Relaxed structures: Al0.9375Ga0.0625N/Al0.1875Ga0.8125N on GaN(0001)

Each layer is strained to the substrate's lattice, and an alloy is one quasirandom cell.

A superlattice of the two layers (Al27Ga21N48), relaxed in r2SCAN:
96
Lattice="6.364 0 0 -3.182 5.5114 0 0 0 30.1489" pbc="T T T"
N -1.594 4.591 0.648
N 1.594 4.591 0.648
N 0 1.836 0.656
N 3.182 1.84 0.653
Al 1.59 0.918 1.2
Al 4.774 0.918 1.2
Al 0 3.674 1.197
Al 3.182 3.675 1.207
N 1.59 0.919 3.092
N 4.774 0.919 3.092
N 0 3.673 3.09
N 3.182 3.674 3.101
Al 0 1.837 3.657
Al 3.182 1.833 3.653
Al -1.588 4.594 3.653
Al 1.588 4.594 3.653
N 3.182 1.796 5.543
N -1.555 4.613 5.543
N 1.555 4.613 5.543
N 0 1.837 5.558
Al 1.59 0.919 6.123
Al 4.774 0.919 6.123
Al 0 3.673 6.123
Ga 3.182 3.674 6.129
N 1.591 0.919 8.021
N 4.773 0.919 8.021
N 0 3.674 8.021
N 3.182 3.674 8.081
Al 0 1.837 8.586
Al 3.182 1.83 8.596
Al -1.585 4.596 8.595
Al 1.585 4.596 8.595
N 0 1.837 10.482
N 3.182 1.833 10.486
N -1.587 4.595 10.485
N 1.587 4.595 10.485
Al 1.592 0.918 11.047
Al 4.772 0.918 11.047
Al 0 3.675 11.046
Al 3.182 3.674 11.035
N 1.592 0.917 12.938
N 4.771 0.917 12.938
N 0 3.677 12.938
N 3.182 3.675 12.926
Al 0 1.837 13.488
Al 3.182 1.841 13.495
Al -1.594 4.591 13.494
Al 1.594 4.591 13.494
N 0 1.838 15.374
N 3.182 1.878 15.39
N -1.626 4.572 15.391
N 1.626 4.573 15.391
Ga 1.592 0.918 16.002
Ga 4.772 0.918 16.002
Ga 0 3.676 16.004
Al 3.182 3.675 15.997
N 3.182 3.676 17.905
N 1.591 0.919 17.96
N 4.773 0.919 17.96
N 0 3.676 17.965
Ga 0 1.837 18.58
Ga 3.182 1.845 18.568
Ga -1.598 4.591 18.574
Ga 1.598 4.591 18.574
N 0 1.836 20.54
N 3.182 1.839 20.529
N -1.593 4.595 20.54
N 1.593 4.595 20.54
Ga 1.593 0.922 21.165
Ga 4.771 0.922 21.165
Ga 0 3.674 21.157
Ga 3.182 3.672 21.159
N 1.594 0.958 23.14
N 4.77 0.958 23.14
N 0 3.636 23.121
N 3.182 3.633 23.116
Al 0 1.835 23.704
Al 3.182 1.838 23.716
Ga -1.594 4.592 23.719
Ga 1.594 4.592 23.719
N 0 1.836 25.6
N 3.182 1.879 25.621
N -1.626 4.572 25.68
N 1.626 4.572 25.68
Ga 1.592 0.925 26.249
Ga 4.772 0.925 26.249
Ga 0 3.667 26.259
Al 3.182 3.667 26.258
N 1.591 0.921 28.212
N 4.773 0.921 28.212
N 0 3.671 28.218
N 3.182 3.67 28.162
Ga 0 1.835 28.841
Ga 3.182 1.843 28.832
Ga -1.598 4.589 28.824
Ga 1.598 4.589 28.824
